Relaxed structures from a DFT study of interstitial H at the Lomer edge dislocation in Si (Fd-3m)

They can include metastable forms and reference structures, such as a clean host or a free molecule. Learned potentials proposed many of the starting structures, and made any amorphous part.

The defect in the dipole's cell (HSi560, charge -1), relaxed in r2SCAN:
561
Lattice="19.118 -19.3038 -1.9265 19.1181 19.3038 1.9234 0 0 15.3992" pbc="T T T"
Si 19.212 -17.243 -0.002
Si 21.226 -15.863 -0.002
Si 17.409 -15.827 -0.002
Si 15.894 -11.68 -0.002
Si 19.632 -11.736 -0.003
Si 23.469 -11.736 -0.003
Si 12.125 -11.559 -0.002
Si 25.446 -10.373 -0.005
Si 14.048 -10.295 -0.002
Si 17.783 -10.319 -0.002
Si 21.553 -10.345 -0.004
Si 8.275 -6.474 -0.001
Si 12.115 -6.473 -0.002
Si 15.823 -6.31 -0.002
Si 19.522 -6.199 -0.005
Si 23.374 -6.178 -0.008
Si 27.301 -6.074 -0.024
Si 31.254 -6.019 0.01
Si 10.195 -5.239 -0.002
Si 6.493 -5.024 -0.001
Si 13.897 -5.022 -0.002
Si 17.574 -4.814 -0.003
Si 21.38 -4.807 -0.004
Si 25.255 -4.75 -0.009
Si 33.339 -4.731 -0.002
Si 29.233 -4.62 -0.029
Si 9.01 -1.244 -0.002
Si 11.391 -1.242 -0.001
Si 5.423 -0.764 -0.001
Si 14.978 -0.762 -0.003
Si 1.561 -0.704 -0.003
Si 18.837 -0.71 -0.003
Si 22.697 -0.673 -0.005
Si 35.936 -0.657 -0.01
Si 26.629 -0.552 -0.008
Si 18.871 -18.586 1.925
Si 17.59 -14.474 1.925
Si 21.401 -14.494 1.923
Si 19.54 -13.1 1.923
Si 23.4 -13.136 1.922
Si 15.828 -12.991 1.924
Si 10.193 -9.014 1.924
Si 14.048 -9.01 1.923
Si 17.781 -8.984 1.923
Si 21.548 -8.957 1.922
Si 25.438 -8.941 1.922
Si 29.303 -8.925 1.922
Si 8.261 -7.749 1.924
Si 12.124 -7.748 1.924
Si 15.891 -7.622 1.923
Si 19.624 -7.563 1.922
Si 23.463 -7.572 1.922
Si 27.36 -7.493 1.922
Si 10.199 -3.993 1.924
Si 6.595 -3.724 1.924
Si 13.804 -3.721 1.923
Si 17.373 -3.46 1.922
Si 21.166 -3.442 1.922
Si 25.044 -3.366 1.922
Si 28.917 -3.29 1.922
Si 33.605 -3.349 1.922
Si 8.513 -2.477 1.923
Si 11.885 -2.477 1.924
H 30.338 -2.349 1.922
Si 5.005 -2.097 1.924
Si 15.397 -2.096 1.923
Si 19.175 -2.054 1.923
Si 22.991 -2.028 1.923
Si 35.651 -2.013 1.921
Si 26.892 -1.921 1.922
Si 31.989 -1.682 1.922
Si 7.948 1.897 1.924
Si 12.449 1.899 1.924
Si 3.949 2.025 1.924
Si 16.441 2.028 1.924
Si 20.293 2.057 1.923
Si 24.09 2.098 1.923
Si 34.547 2.122 1.921
Si 27.628 2.464 1.922
Si 31.008 2.486 1.922
Si 10.2 3.114 1.924
Si 6.053 3.345 1.923
Si 14.342 3.347 1.925
Si 18.283 3.44 1.924
Si 22.106 3.46 1.924
Si 25.701 3.708 1.922
Si 32.932 3.728 1.922
Si 29.31 3.989 1.922
Si 8.257 7.485 1.923
Si 12.127 7.489 1.924
Si 16.03 7.576 1.924
Si 19.873 7.564 1.924
Si 23.611 7.618 1.923
Si 27.378 7.743 1.922
Si 10.191 8.93 1.923
Si 14.052 8.941 1.924
Si 17.95 8.959 1.924
Si 21.721 8.981 1.923
Si 25.454 9.006 1.923
Si 29.31 9.008 1.922
Si 23.683 12.992 1.922
Si 16.11 13.14 1.923
Si 19.979 13.108 1.922
Si 18.119 14.501 1.924
Si 21.933 14.488 1.923
Si 21.226 -15.864 3.849
Si 15.894 -11.679 3.85
Si 19.631 -11.736 3.849
Si 23.469 -11.736 3.848
Si 12.124 -11.559 3.849
Si 25.446 -10.373 3.849
Si 14.047 -10.295 3.849
Si 17.783 -10.319 3.849
Si 21.553 -10.345 3.848
Si 8.275 -6.474 3.85
Si 12.115 -6.473 3.849
Si 15.823 -6.31 3.849
Si 19.522 -6.198 3.849
Si 31.254 -6.019 3.834
Si 10.194 -5.239 3.849
Si 6.493 -5.024 3.849
Si 13.896 -5.022 3.849
Si 17.573 -4.814 3.848
Si 21.38 -4.807 3.848
Si 33.339 -4.731 3.846
Si 9.01 -1.244 3.849
Si 11.391 -1.242 3.85
Si 14.978 -0.762 3.849
Si 18.838 -0.71 3.849
Si 22.697 -0.673 3.849
Si 7.556 0.547 3.849
Si 12.845 0.55 3.849
Si 16.781 0.678 3.849
Si 20.643 0.716 3.85
Si 24.504 0.765 3.85
Si 28.125 1.215 3.838
Si 30.516 1.244 3.841
Si 10.197 4.576 3.849
Si 6.176 4.743 3.849
Si 14.214 4.745 3.849
Si 18.103 4.809 3.849
Si 21.918 4.815 3.848
Si 25.606 5.014 3.846
Si 33.019 5.025 3.849
Si 29.31 5.235 3.847
Si 8.236 6.039 3.849
Si 12.156 6.043 3.849
Si 16.105 6.174 3.849
Si 19.968 6.197 3.849
Si 23.677 6.302 3.847
Si 27.387 6.467 3.847
Si 31.231 6.47 3.847
Si 21.723 10.318 3.848
Si 25.456 10.291 3.848
Si 14.051 10.377 3.849
Si 17.951 10.351 3.849
Si 16.034 11.739 3.849
Si 19.878 11.741 3.848
Si 23.613 11.679 3.848
Si 12.121 11.825 3.849
Si 22.144 15.843 3.848
Si 18.352 15.869 3.848
Si 20.348 17.257 3.848
Si 19.212 -17.242 3.851
Si 17.418 -15.816 3.86
Si 23.374 -6.177 3.851
Si 27.301 -6.074 3.867
Si 25.255 -4.749 3.852
Si 29.233 -4.62 3.873
Si 5.423 -0.764 3.85
Si 1.561 -0.704 3.852
Si 35.936 -0.656 3.853
Si 26.629 -0.551 3.852
Si 32.076 -0.458 3.9
Si 3.619 0.672 3.851
Si 34.167 0.822 3.878
Si 18.856 -18.59 5.773
Si 17.594 -14.469 5.782
Si 21.401 -14.494 5.774
Si 19.542 -13.097 5.777
Si 23.4 -13.136 5.774
Si 15.826 -12.992 5.774
Si 10.193 -9.014 5.774
Si 14.047 -9.01 5.774
Si 17.78 -8.984 5.774
Si 21.547 -8.957 5.774
Si 25.434 -8.949 5.781
Si 29.306 -8.922 5.771
Si 8.261 -7.75 5.774
Si 12.124 -7.748 5.774
Si 15.891 -7.623 5.774
Si 19.624 -7.564 5.774
Si 23.462 -7.575 5.776
Si 27.352 -7.505 5.786
Si 10.198 -3.992 5.774
Si 6.588 -3.722 5.774
Si 13.809 -3.72 5.774
Si 17.388 -3.458 5.773
Si 21.206 -3.436 5.772
Si 25.144 -3.345 5.772
Si 33.472 -3.335 5.771
Si 29.297 -3.102 5.758
Si 8.509 -2.477 5.774
Si 11.886 -2.477 5.775
Si 4.993 -2.098 5.774
Si 15.406 -2.096 5.773
Si 19.197 -2.053 5.773
Si 23.047 -2.023 5.773
Si 35.581 -2.014 5.772
Si 27.04 -1.898 5.772
Si 31.584 -1.884 5.76
Si 7.948 1.897 5.774
Si 12.449 1.899 5.774
Si 3.95 2.025 5.776
Si 16.441 2.028 5.774
Si 20.292 2.058 5.774
Si 24.088 2.098 5.774
Si 34.562 2.136 5.797
Si 27.625 2.461 5.762
Si 31.002 2.478 5.77
Si 10.2 3.114 5.774
Si 6.053 3.345 5.774
Si 14.342 3.347 5.775
Si 18.283 3.44 5.775
Si 22.105 3.46 5.774
Si 25.7 3.708 5.768
Si 32.928 3.722 5.773
Si 29.308 3.986 5.77
Si 8.257 7.485 5.774
Si 12.127 7.489 5.774
Si 16.03 7.576 5.774
Si 19.873 7.565 5.773
Si 23.611 7.617 5.772
Si 27.378 7.743 5.772
Si 10.191 8.93 5.774
Si 14.052 8.941 5.774
Si 17.95 8.959 5.774
Si 21.722 8.981 5.772
Si 25.454 9.006 5.773
Si 29.309 9.009 5.772
Si 23.683 12.992 5.773
Si 16.11 13.14 5.774
Si 19.979 13.108 5.775
Si 18.119 14.501 5.773
Si 21.933 14.488 5.773
Si 19.204 -17.247 7.697
Si 21.22 -15.867 7.696
Si 17.397 -15.837 7.697
Si 15.891 -11.679 7.698
Si 19.635 -11.73 7.698
Si 23.468 -11.737 7.701
Si 12.122 -11.56 7.698
Si 25.445 -10.376 7.703
Si 14.046 -10.295 7.698
Si 17.782 -10.319 7.699
Si 21.556 -10.343 7.699
Si 8.275 -6.474 7.699
Si 12.116 -6.472 7.698
Si 15.827 -6.308 7.698
Si 19.53 -6.195 7.697
Si 23.392 -6.17 7.697
Si 27.343 -6.035 7.694
Si 31.27 -6.026 7.694
Si 10.195 -5.238 7.699
Si 6.492 -5.024 7.699
Si 13.899 -5.022 7.699
Si 17.58 -4.814 7.697
Si 21.393 -4.805 7.697
Si 25.282 -4.741 7.697
Si 33.336 -4.735 7.695
Si 29.308 -4.564 7.691
Si 9.008 -1.244 7.698
Si 11.39 -1.241 7.699
Si 5.417 -0.765 7.699
Si 14.981 -0.763 7.698
Si 1.547 -0.707 7.7
Si 18.844 -0.711 7.698
Si 22.71 -0.674 7.698
Si 35.911 -0.662 7.697
Si 26.651 -0.549 7.697
Si 31.966 -0.54 7.694
Si 7.552 0.546 7.699
Si 12.847 0.55 7.699
Si 3.611 0.67 7.699
Si 16.784 0.677 7.699
Si 20.649 0.715 7.698
Si 24.515 0.764 7.698
Si 34.106 0.774 7.697
Si 28.118 1.235 7.695
Si 30.502 1.242 7.694
Si 10.197 4.577 7.699
Si 6.176 4.743 7.699
Si 14.214 4.745 7.699
Si 18.103 4.81 7.699
Si 21.918 4.815 7.698
Si 25.606 5.012 7.694
Si 33.015 5.024 7.697
Si 29.308 5.232 7.696
Si 8.236 6.039 7.7
Si 12.156 6.043 7.699
Si 16.105 6.175 7.699
Si 19.968 6.198 7.699
Si 23.677 6.302 7.696
Si 27.387 6.466 7.697
Si 31.228 6.469 7.696
Si 17.952 10.35 7.699
Si 21.724 10.316 7.698
Si 25.456 10.29 7.698
Si 14.049 10.38 7.696
Si 16.036 11.738 7.699
Si 19.88 11.739 7.699
Si 23.613 11.678 7.698
Si 12.123 11.836 7.692
Si 22.124 15.844 7.698
Si 18.3 15.871 7.698
Si 20.317 17.254 7.698
Si 18.856 -18.59 9.622
Si 17.592 -14.471 9.613
Si 21.398 -14.497 9.621
Si 19.541 -13.099 9.617
Si 23.397 -13.142 9.621
Si 15.825 -12.993 9.622
Si 10.193 -9.014 9.623
Si 14.049 -9.01 9.623
Si 17.783 -8.983 9.622
Si 21.553 -8.953 9.622
Si 25.448 -8.933 9.622
Si 29.31 -8.92 9.622
Si 8.261 -7.749 9.624
Si 12.125 -7.747 9.623
Si 15.893 -7.622 9.623
Si 19.628 -7.562 9.622
Si 23.47 -7.569 9.622
Si 27.374 -7.478 9.622
Si 10.197 -3.992 9.623
Si 6.587 -3.722 9.624
Si 13.809 -3.719 9.623
Si 17.391 -3.458 9.622
Si 21.211 -3.436 9.622
Si 25.154 -3.343 9.621
Si 33.464 -3.337 9.622
Si 29.305 -3.106 9.622
Si 8.509 -2.477 9.623
Si 11.886 -2.477 9.624
Si 4.99 -2.099 9.624
Si 15.407 -2.096 9.623
Si 19.201 -2.053 9.623
Si 23.054 -2.024 9.622
Si 35.572 -2.017 9.621
Si 27.05 -1.897 9.622
Si 31.569 -1.89 9.622
Si 7.946 1.897 9.623
Si 12.449 1.898 9.624
Si 3.945 2.023 9.624
Si 16.442 2.027 9.623
Si 20.294 2.057 9.623
Si 24.091 2.097 9.622
Si 34.526 2.105 9.621
Si 27.62 2.47 9.621
Si 31.001 2.474 9.622
Si 10.2 3.113 9.624
Si 6.051 3.344 9.623
Si 14.343 3.347 9.624
Si 18.284 3.44 9.624
Si 22.107 3.459 9.623
Si 25.696 3.713 9.622
Si 32.922 3.721 9.621
Si 29.308 3.986 9.622
Si 8.259 7.486 9.624
Si 12.128 7.489 9.624
Si 16.029 7.577 9.623
Si 19.873 7.564 9.623
Si 23.612 7.615 9.623
Si 27.377 7.741 9.622
Si 10.195 8.933 9.624
Si 14.052 8.944 9.622
Si 17.951 8.959 9.624
Si 21.723 8.979 9.623
Si 25.454 9.005 9.623
Si 29.308 9.008 9.622
Si 23.682 12.992 9.622
Si 16.11 13.141 9.623
Si 19.978 13.108 9.623
Si 18.115 14.499 9.623
Si 21.93 14.487 9.623
Si 19.211 -17.243 11.544
Si 21.226 -15.865 11.546
Si 17.417 -15.817 11.535
Si 15.893 -11.68 11.546
Si 19.631 -11.737 11.545
Si 23.468 -11.739 11.542
Si 12.124 -11.559 11.547
Si 25.444 -10.377 11.54
Si 14.047 -10.295 11.547
Si 17.782 -10.319 11.546
Si 21.553 -10.347 11.544
Si 8.275 -6.474 11.549
Si 12.116 -6.472 11.548
Si 15.827 -6.309 11.547
Si 19.53 -6.196 11.546
Si 23.392 -6.17 11.546
Si 27.343 -6.036 11.549
Si 31.27 -6.026 11.55
Si 10.195 -5.238 11.548
Si 6.492 -5.024 11.548
Si 13.899 -5.022 11.548
Si 17.58 -4.814 11.547
Si 21.393 -4.806 11.546
Si 25.282 -4.741 11.546
Si 33.336 -4.735 11.548
Si 9.008 -1.244 11.548
Si 11.39 -1.242 11.549
Si 5.417 -0.765 11.549
Si 14.981 -0.763 11.547
Si 1.547 -0.707 11.548
Si 18.844 -0.711 11.547
Si 22.71 -0.674 11.546
Si 35.91 -0.663 11.545
Si 26.651 -0.548 11.546
Si 31.966 -0.54 11.549
Si 7.552 0.546 11.548
Si 12.847 0.55 11.548
Si 3.611 0.67 11.549
Si 16.784 0.677 11.548
Si 20.649 0.715 11.547
Si 24.515 0.764 11.547
Si 34.106 0.774 11.544
Si 28.118 1.236 11.548
Si 30.502 1.243 11.55
Si 10.198 4.576 11.548
Si 6.176 4.742 11.548
Si 14.215 4.745 11.549
Si 18.102 4.81 11.548
Si 21.918 4.815 11.548
Si 25.606 5.012 11.55
Si 33.014 5.024 11.546
Si 29.308 5.231 11.548
Si 8.238 6.039 11.548
Si 12.157 6.043 11.548
Si 16.104 6.176 11.549
Si 19.968 6.197 11.548
Si 23.677 6.301 11.549
Si 27.387 6.465 11.547
Si 31.228 6.468 11.547
Si 21.723 10.317 11.547
Si 25.456 10.291 11.547
Si 14.052 10.378 11.548
Si 17.952 10.35 11.549
Si 16.035 11.739 11.548
Si 19.879 11.74 11.548
Si 23.613 11.679 11.547
Si 12.127 11.831 11.548
Si 22.121 15.844 11.548
Si 18.295 15.87 11.548
Si 20.313 17.252 11.547
Si 29.308 -4.564 11.552
Si 34.562 2.135 13.445
Si 18.871 -18.586 13.471
Si 17.59 -14.474 13.47
Si 21.401 -14.494 13.471
Si 19.54 -13.101 13.471
Si 23.4 -13.136 13.47
Si 15.828 -12.991 13.471
Si 10.193 -9.014 13.473
Si 14.048 -9.011 13.472
Si 17.78 -8.985 13.471
Si 21.546 -8.959 13.468
Si 25.433 -8.95 13.461
Si 29.305 -8.922 13.472
Si 8.262 -7.75 13.473
Si 12.124 -7.748 13.472
Si 15.891 -7.623 13.472
Si 19.624 -7.565 13.47
Si 23.462 -7.576 13.466
Si 27.352 -7.506 13.457
Si 10.198 -3.992 13.473
Si 6.588 -3.722 13.473
Si 13.809 -3.72 13.473
Si 17.388 -3.458 13.471
Si 21.206 -3.436 13.471
Si 25.145 -3.345 13.47
Si 33.472 -3.336 13.473
Si 29.297 -3.102 13.484
Si 8.509 -2.477 13.473
Si 11.886 -2.477 13.473
Si 4.993 -2.098 13.474
Si 15.406 -2.096 13.472
Si 19.197 -2.053 13.472
Si 23.047 -2.024 13.471
Si 35.581 -2.014 13.471
Si 27.04 -1.898 13.471
Si 31.583 -1.884 13.483
Si 7.948 1.897 13.473
Si 12.449 1.899 13.473
Si 3.95 2.025 13.472
Si 16.441 2.028 13.472
Si 20.292 2.058 13.471
Si 24.088 2.098 13.471
Si 27.625 2.46 13.481
Si 31.002 2.477 13.474
Si 10.2 3.114 13.473
Si 6.054 3.344 13.472
Si 14.342 3.347 13.474
Si 18.283 3.44 13.473
Si 22.105 3.46 13.473
Si 25.7 3.707 13.476
Si 32.927 3.722 13.47
Si 29.307 3.986 13.474
Si 8.259 7.486 13.472
Si 12.128 7.489 13.473
Si 16.029 7.577 13.474
Si 19.873 7.564 13.473
Si 23.611 7.617 13.473
Si 27.378 7.742 13.471
Si 10.194 8.932 13.473
Si 14.052 8.944 13.475
Si 17.951 8.959 13.473
Si 21.722 8.98 13.472
Si 25.454 9.005 13.472
Si 29.309 9.008 13.471
Si 23.682 12.992 13.472
Si 16.11 13.141 13.474
Si 19.977 13.108 13.473
Si 18.115 14.499 13.473
Si 21.93 14.487 13.473
Si 32.076 -0.458 15.343
Si 7.556 0.547 15.398
Si 12.845 0.55 15.398
Si 3.619 0.672 15.397
Si 16.781 0.678 15.398
Si 20.643 0.716 15.396
Si 24.504 0.765 15.396
Si 34.166 0.821 15.364
Si 28.125 1.215 15.405
Si 30.516 1.244 15.404
Si 10.197 4.576 15.398
Si 6.176 4.742 15.397
Si 14.214 4.745 15.398
Si 18.103 4.809 15.398
Si 21.918 4.815 15.398
Si 25.606 5.014 15.398
Si 33.019 5.025 15.394
Si 29.31 5.235 15.396
Si 8.236 6.039 15.397
Si 12.156 6.043 15.398
Si 16.105 6.174 15.399
Si 19.968 6.197 15.398
Si 23.677 6.302 15.398
Si 27.387 6.467 15.397
Si 31.231 6.47 15.396
Si 17.952 10.35 15.398
Si 21.724 10.317 15.397
Si 25.456 10.29 15.397
Si 14.049 10.38 15.401
Si 16.036 11.738 15.398
Si 19.879 11.74 15.397
Si 23.613 11.679 15.396
Si 12.122 11.836 15.405
Si 22.124 15.844 15.397
Si 18.3 15.871 15.398
Si 20.317 17.254 15.397
